Relaxed structures: Pm-3m CsAu(110) on P42/nmc HgI2(001)

3 cells of CsAu(110) on 4 of HgI2(001), with [1-10] along [110]; the film is strained by +4.6% and −1.4% in the plane and −0.2% along its normal. The learned potential PET-MAD placed the film on the substrate, for up to three pairs of terminations. DFT then relaxed up to 6 Å on each side of the interface, with the rest of the substrate held and the rest of the film rigid, and the same atoms of each slab alone.

The interface (24 Au, 24 Cs, 16 Hg and 32 I atoms), relaxed in r2SCAN+rVV10:
96
Lattice="4.4026 4.4026 0 -8.8052 8.8052 0 0 0 60.48" pbc="T T F"
I -2.188 4.402 7.081
I 2.215 4.402 7.081
I -6.59 8.805 7.081
I -2.188 8.805 7.081
Hg -4.388 4.395 8.852
Hg 0.015 4.395 8.852
Hg -8.79 8.798 8.852
Hg -4.388 8.798 8.852
I 0.012 2.2 10.618
I -4.391 6.602 10.618
I 0.012 6.602 10.618
I -4.391 11.005 10.618
I -2.201 4.403 13.265
I 2.201 4.403 13.265
I -6.604 8.805 13.265
I -2.201 8.805 13.265
Hg -2.201 2.201 15.035
Hg 2.201 2.201 15.035
Hg -6.604 6.604 15.035
Hg -2.201 6.604 15.035
I 0 2.201 16.805
I -4.403 6.604 16.805
I 0 6.604 16.805
I -4.403 11.007 16.805
I -2.201 4.403 19.55
I 2.201 4.403 19.55
I -6.604 8.805 19.55
I -2.201 8.805 19.55
Hg 0 0 21.32
Hg -4.403 4.403 21.32
Hg 0 4.403 21.32
Hg -4.403 8.805 21.32
I 0 2.201 23.09
I -4.403 6.604 23.09
I 0 6.604 23.09
I -4.403 11.007 23.09
I -2.272 4.369 25.769
I 2.19 4.362 25.819
I -6.667 8.8 25.819
I -2.283 8.856 25.811
Hg -2.184 6.596 27.447
Hg -2.026 2.16 27.563
Hg -6.344 6.633 27.646
Hg -6.582 10.958 27.602
I 0.017 6.566 29.217
I -4.324 10.937 29.321
I 0.043 2.416 29.449
I -4.237 6.662 29.487
Au -2.591 6.59 32.431
Cs 3.938 4.36 32.542
Cs -2.009 10.177 32.525
Au 0.34 3.7 32.587
Cs 1.144 7.423 32.648
Au -5.67 9.454 32.553
Cs 1.775 2.171 35.503
Cs -1.143 5.159 35.514
Au 2.53 5.855 35.508
Cs -4.124 8.042 35.47
Au -0.455 8.823 35.483
Au -3.366 11.705 35.476
Au 0.295 3.649 38.452
Cs 3.964 4.382 38.452
Au -2.64 6.584 38.452
Cs 1.029 7.317 38.452
Au -5.575 9.519 38.452
Cs -1.906 10.252 38.452
Cs 1.762 2.181 41.422
Cs -1.173 5.116 41.422
Au 2.496 5.85 41.422
Cs -4.108 8.051 41.422
Au -0.439 8.785 41.422
Au -3.374 11.72 41.422
Au 0.295 3.649 44.392
Cs 3.964 4.382 44.392
Au -2.64 6.584 44.392
Cs 1.029 7.317 44.392
Au -5.575 9.519 44.392
Cs -1.906 10.252 44.392
Cs 1.762 2.181 47.361
Cs -1.173 5.116 47.361
Au 2.496 5.85 47.361
Cs -4.108 8.051 47.361
Au -0.439 8.785 47.361
Au -3.374 11.72 47.361
Cs 3.971 4.386 50.299
Cs 1.036 7.321 50.299
Cs -1.899 10.256 50.299
Au 0.295 3.651 50.361
Au -2.64 6.587 50.361
Au -5.575 9.522 50.361
Au 2.498 5.848 53.174
Au -0.436 8.783 53.174
Au -3.372 11.718 53.174
Cs 1.769 2.178 53.312
Cs -1.166 5.113 53.312
Cs -4.101 8.048 53.312

The strained slab of Pm-3m CsAu(110) alone (24 Au and 24 Cs atoms), relaxed in r2SCAN+rVV10:
48
Lattice="4.4026 4.4026 0 -8.8052 8.8052 0 0 0 34.56" pbc="T T F"
Cs 3.968 4.368 6.874
Cs 1.033 7.303 6.874
Cs -1.902 10.239 6.874
Au 0.295 3.637 7.01
Au -2.64 6.572 7.01
Au -5.575 9.507 7.01
Au 2.494 5.84 9.828
Au -0.441 8.775 9.828
Au -3.376 11.71 9.828
Cs 1.761 2.169 9.888
Cs -1.173 5.104 9.888
Cs -4.109 8.04 9.888
Au 0.293 3.638 12.826
Cs 3.961 4.372 12.826
Au -2.643 6.573 12.826
Cs 1.026 7.307 12.826
Au -5.577 9.508 12.826
Cs -1.909 10.242 12.826
Cs 1.76 2.17 15.796
Cs -1.175 5.105 15.796
Au 2.494 5.839 15.796
Cs -4.11 8.04 15.796
Au -0.441 8.774 15.796
Au -3.376 11.709 15.796
Au 0.293 3.638 18.765
Cs 3.961 4.372 18.765
Au -2.643 6.573 18.765
Cs 1.026 7.307 18.765
Au -5.577 9.508 18.765
Cs -1.909 10.242 18.765
Cs 1.76 2.17 21.735
Cs -1.175 5.105 21.735
Au 2.494 5.839 21.735
Cs -4.11 8.04 21.735
Au -0.441 8.774 21.735
Au -3.376 11.709 21.735
Au 0.293 3.641 24.735
Cs 3.969 4.375 24.673
Au -2.642 6.576 24.735
Cs 1.034 7.311 24.673
Au -5.577 9.511 24.735
Cs -1.901 10.246 24.673
Au 2.496 5.837 27.548
Au -0.439 8.772 27.548
Au -3.374 11.707 27.548
Cs 1.767 2.167 27.686
Cs -1.168 5.102 27.686
Cs -4.103 8.037 27.686
